Relaxed structures from a DFT study of one Ca atom on free-standing monolayer h-BN with a six-atom hole (one ring) whose 6 rim atoms each carry one H

They can include metastable forms and reference structures, such as a clean host or a free molecule. Learned potentials proposed many of the starting structures, and made any amorphous part.

A slab (B33CaH6N33), relaxed in r2SCAN+rVV10:
73
Lattice="14.9964 0 0 -7.4982 12.9873 0 0 0 14" pbc="T T F"
H 13.518 0.875 5.622
H 7.517 11.269 5.625
H 5.815 12.015 5.584
N 11.255 0.733 5.727
B 12.485 1.471 5.735
N 6.263 9.379 5.729
B 7.517 10.076 5.737
N 8.759 0.731 5.823
B 10.001 1.456 5.787
N 10.009 2.895 5.811
N 12.506 2.894 5.803
B 8.76 3.617 5.838
B 11.257 3.62 5.819
N 8.762 5.058 5.84
N 11.26 5.06 5.838
B -2.485 5.783 5.847
B 7.513 5.777 5.839
B 10.012 5.78 5.84
N 5.013 7.219 5.824
N 7.513 7.22 5.812
N 10.013 7.22 5.838
B -3.732 7.942 5.847
B 3.762 7.936 5.833
B 6.262 7.932 5.788
B 8.764 7.938 5.82
N 3.76 9.38 5.81
N 8.76 9.382 5.804
B 2.509 10.106 5.833
B 5.005 10.087 5.759
N 4.966 11.524 5.828
N 2.506 11.552 5.81
B 1.256 12.276 5.832
B 3.74 12.278 5.759
N 3.768 0.736 5.932
N 6.266 0.731 5.888
H 1.508 0.87 5.922
B 2.544 1.468 5.933
B 5.02 1.454 5.912
B 7.511 1.453 5.859
N 2.522 2.894 5.932
N 5.017 2.896 5.905
N 7.513 2.895 5.857
N 0.014 2.958 5.92
B -1.235 3.624 5.859
B 1.266 3.624 5.918
B 3.77 3.619 5.912
B 6.265 3.616 5.876
N -1.238 5.067 5.855
N 1.268 5.066 5.891
N 3.767 5.06 5.889
N 6.264 5.058 5.857
B 0.015 5.783 5.874
B 2.515 5.781 5.882
B 5.014 5.777 5.86
N -2.484 7.223 5.852
N 0.016 7.225 5.869
N 2.514 7.223 5.861
B -1.234 7.945 5.864
B 1.264 7.944 5.865
N -3.729 9.381 5.855
N -1.232 9.387 5.869
N 1.264 9.387 5.857
B -4.976 10.105 5.859
B -2.482 10.108 5.874
B 0.014 10.109 5.864
N -4.929 11.519 5.921
N -2.476 11.551 5.89
N 0.015 11.552 5.86
B -3.727 12.27 5.919
B -1.234 12.274 5.881
H 0.016 1.953 5.966
H -5.798 12.023 5.967
Ca 5.829 12.01 8.416

A slab (B33CaH6N33), relaxed in r2SCAN+rVV10:
73
Lattice="14.9964 0 0 -7.4982 12.9873 0 0 0 14" pbc="T T F"
H 13.5 0.868 5.306
H 7.499 11.26 5.277
H 5.811 12.016 5.313
N 3.755 0.73 5.449
N 11.242 0.73 5.409
H 1.496 0.867 5.351
B 2.531 1.464 5.421
B 12.466 1.464 5.385
H 0.001 1.949 5.416
N 12.49 2.89 5.434
N 0.001 2.953 5.44
B -1.251 3.62 5.449
N 3.744 9.375 5.449
N 6.252 9.374 5.4
N 8.746 9.375 5.418
B -4.99 10.097 5.431
B 4.991 10.096 5.398
B 7.499 10.066 5.368
N -4.942 11.514 5.414
N 4.942 11.513 5.359
H -5.811 12.017 5.38
B -3.739 12.265 5.446
B 3.739 12.265 5.403
N 6.252 0.725 5.493
N 8.746 0.725 5.478
B 5.007 1.449 5.482
B 7.499 1.447 5.493
B 9.99 1.449 5.457
N 2.508 2.89 5.456
N 5.003 2.89 5.493
N 7.499 2.89 5.499
N 9.995 2.89 5.475
B 1.252 3.62 5.459
B 3.757 3.615 5.485
B 6.252 3.611 5.5
B 8.746 3.611 5.492
B 11.241 3.615 5.468
N -1.253 5.061 5.479
N 1.254 5.061 5.484
N 3.752 5.055 5.495
N 6.25 5.053 5.498
N 8.748 5.053 5.496
N 11.245 5.055 5.487
B -2.5 5.778 5.488
B 0.001 5.778 5.489
B 2.501 5.778 5.492
B 5 5.774 5.492
B 7.499 5.772 5.491
B 9.997 5.774 5.491
N -2.498 7.218 5.496
N 0.001 7.22 5.499
N 2.5 7.218 5.492
N 4.999 7.215 5.476
N 7.499 7.214 5.47
N 9.998 7.215 5.483
B -3.747 7.936 5.484
B -1.248 7.94 5.498
B 1.25 7.94 5.494
B 3.748 7.936 5.473
B 6.248 7.931 5.452
B 8.749 7.931 5.46
N -3.743 9.375 5.471
N -1.247 9.381 5.498
N 1.249 9.381 5.489
B -2.496 10.102 5.483
B 0.001 10.103 5.494
B 2.497 10.102 5.463
N -2.49 11.546 5.478
N 0.001 11.546 5.492
N 2.491 11.546 5.451
B -1.246 12.268 5.49
B 1.247 12.268 5.475
Ca 7.368 12.818 8.723

A slab (B33CaH6N33), relaxed in r2SCAN+rVV10:
73
Lattice="14.9964 0 0 -7.4982 12.9873 0 0 0 14" pbc="T T F"
H -0.029 1.961 5.915
H -5.818 11.871 5.885
N -0.013 2.961 6.001
H 1.483 0.861 6.088
B 2.527 1.472 6.122
N 2.496 2.892 6.085
B -1.264 3.625 6.122
B 1.238 3.626 6.073
B 3.748 3.622 6.144
N 3.745 0.725 6.159
H 13.497 0.866 6.218
B 5.003 1.453 6.19
B 12.459 1.467 6.234
N 4.993 2.892 6.176
N 12.48 2.893 6.179
B 6.244 3.619 6.228
B 11.231 3.619 6.233
N -1.262 5.064 6.197
N 1.244 5.063 6.156
N 3.744 5.059 6.182
B -0.009 5.781 6.203
B 2.492 5.781 6.2
B 4.993 5.784 6.243
N 6.242 0.727 6.251
N 8.738 0.728 6.302
N 11.239 0.732 6.307
B 7.493 1.451 6.267
B 9.985 1.451 6.288
N 7.489 2.893 6.253
N 9.986 2.893 6.26
B 8.738 3.617 6.269
N 6.241 5.058 6.257
N 8.738 5.057 6.294
N 11.236 5.058 6.258
B -2.509 5.778 6.26
B 7.49 5.783 6.32
B 9.987 5.779 6.303
N -2.505 7.217 6.318
N -0.009 7.221 6.265
N 2.488 7.218 6.265
N 4.991 7.221 6.301
B -1.257 7.939 6.309
B 1.241 7.942 6.286
B 3.738 7.938 6.319
N -1.257 9.384 6.335
N 1.238 9.384 6.326
B -0.007 10.105 6.33
N -2.506 11.549 6.325
N -0.009 11.55 6.327
B -3.746 12.266 6.252
B -1.253 12.271 6.301
B 1.243 12.27 6.331
N 7.49 7.219 6.411
N 9.99 7.219 6.358
B -3.754 7.929 6.371
B 8.74 7.942 6.447
B 6.239 7.95 6.413
N -3.746 9.371 6.409
N 3.73 9.373 6.388
B -2.504 10.099 6.358
B 2.491 10.103 6.362
N -4.979 11.517 6.354
N 2.487 11.549 6.369
H 5.839 11.977 6.422
B 3.744 12.265 6.383
B -5.002 10.064 6.454
B 4.985 10.087 6.482
N 4.943 11.511 6.472
N 6.233 9.377 6.557
N 8.751 9.378 6.585
B 7.48 10.067 6.902
H 7.417 10.647 8.004
Ca -6.511 12.465 8.115

A slab (B33CaH6N33), relaxed in r2SCAN+rVV10:
73
Lattice="14.9964 0 0 -7.4982 12.9873 0 0 0 14" pbc="T T F"
H -5.788 12.032 5.904
H 5.691 12.089 5.881
N -4.929 11.517 5.988
B 8.759 7.929 6.131
N -3.737 9.378 6.141
N 6.252 9.381 6.15
N 8.753 9.379 6.075
B -4.979 10.101 6.06
B 7.508 10.063 6.116
H 7.5 11.272 6.09
B -3.729 12.268 6.106
N 3.762 0.732 6.163
N 6.26 0.727 6.242
H 1.498 0.864 6.203
B 2.537 1.463 6.219
B 5.015 1.45 6.216
N 5.009 2.891 6.244
N 6.257 5.054 6.238
N 8.756 5.052 6.243
B 7.509 5.77 6.213
B 10.009 5.77 6.229
N -2.493 7.222 6.248
N 5.005 7.216 6.236
N 7.505 7.216 6.163
N 10.006 7.215 6.168
B -3.739 7.938 6.184
B 6.253 7.927 6.177
N -1.242 9.383 6.247
B -2.489 10.104 6.186
B 4.996 10.096 6.243
N -2.484 11.548 6.179
B -1.241 12.27 6.243
N 8.754 0.725 6.345
B 7.508 1.448 6.288
N 2.511 2.887 6.292
N 7.507 2.89 6.28
B 3.76 3.613 6.273
B 6.26 3.611 6.253
B 8.76 3.608 6.307
N 3.758 5.055 6.286
N 11.255 5.053 6.287
B -2.494 5.779 6.304
B 0.004 5.778 6.346
B 2.505 5.774 6.314
B 5.006 5.771 6.252
N 0.007 7.222 6.308
N 2.507 7.219 6.31
B -1.243 7.941 6.269
B 1.254 7.94 6.313
B 3.754 7.935 6.286
N 1.255 9.383 6.318
N 3.755 9.382 6.312
B 0.004 10.105 6.292
B 2.498 10.105 6.343
N 0.002 11.547 6.3
N 4.963 11.539 6.347
B 10.005 1.446 6.437
H -0.047 1.941 6.416
N 10.004 2.89 6.4
B 1.25 3.611 6.369
B 11.263 3.608 6.401
N -1.248 5.069 6.372
N 1.259 5.058 6.353
N 2.488 11.545 6.394
B 1.244 12.272 6.356
B 3.717 12.286 6.445
N 12.501 2.9 6.547
N -0.003 2.951 6.461
B -1.257 3.626 6.47
N 11.242 0.719 6.578
B 12.475 1.476 6.897
H 13.007 1.247 8.003
Ca 6.531 12.392 8.119

A slab (B33H6N33), relaxed in r2SCAN+rVV10:
72
Lattice="14.9964 0 0 -7.4982 12.9873 0 0 0 14" pbc="T T F"
N 3.776 0.731 13.962
N 6.274 0.725 13.969
N 8.767 0.725 13.977
N 11.264 0.731 13.985
H 1.517 0.866 13.952
H 13.523 0.866 13.988
B 5.029 1.449 13.965
B 7.52 1.447 13.971
B 10.012 1.449 13.978
B 2.553 1.464 13.958
B 12.488 1.464 13.983
H 0.022 1.949 13.963
N 2.53 2.889 13.961
N 5.024 2.89 13.964
N 7.52 2.889 13.969
N 10.016 2.89 13.974
N 12.511 2.889 13.975
N 0.022 2.953 13.965
B -1.229 3.62 13.971
B 1.273 3.62 13.964
B 3.778 3.615 13.964
B 6.273 3.611 13.967
B 8.767 3.611 13.97
B 11.262 3.615 13.973
N -1.231 5.061 13.972
N 1.276 5.061 13.969
N 3.774 5.055 13.968
N 6.271 5.052 13.969
N 8.769 5.052 13.97
N 11.267 5.055 13.971
B -2.479 5.778 13.972
B 0.022 5.778 13.972
B 2.523 5.778 13.971
B 5.022 5.774 13.971
B 7.52 5.771 13.97
B 10.019 5.774 13.971
N -2.477 7.218 13.973
N 0.022 7.22 13.975
N 2.521 7.218 13.976
N 5.02 7.214 13.976
N 7.52 7.213 13.974
N 10.02 7.214 13.972
B -3.725 7.936 13.973
B -1.227 7.939 13.975
B 1.271 7.939 13.977
B 3.769 7.936 13.979
B 6.27 7.93 13.979
B 8.771 7.93 13.974
N -3.722 9.375 13.973
N -1.226 9.381 13.976
N 1.27 9.381 13.98
N 3.766 9.374 13.985
N 6.274 9.374 13.986
N 8.766 9.374 13.977
B -4.969 10.097 13.973
B -2.475 10.102 13.973
B 0.022 10.103 13.978
B 2.518 10.102 13.984
B 5.013 10.097 13.99
B 7.52 10.067 13.985
H 7.52 11.263 13.991
N -4.921 11.514 13.968
N -2.468 11.546 13.97
N 0.022 11.546 13.977
N 2.512 11.546 13.985
N 4.965 11.514 13.997
H -5.791 12.016 13.967
H 5.835 12.016 14
B -3.718 12.265 13.966
B -1.224 12.268 13.972
B 1.268 12.268 13.98
B 3.762 12.265 13.99
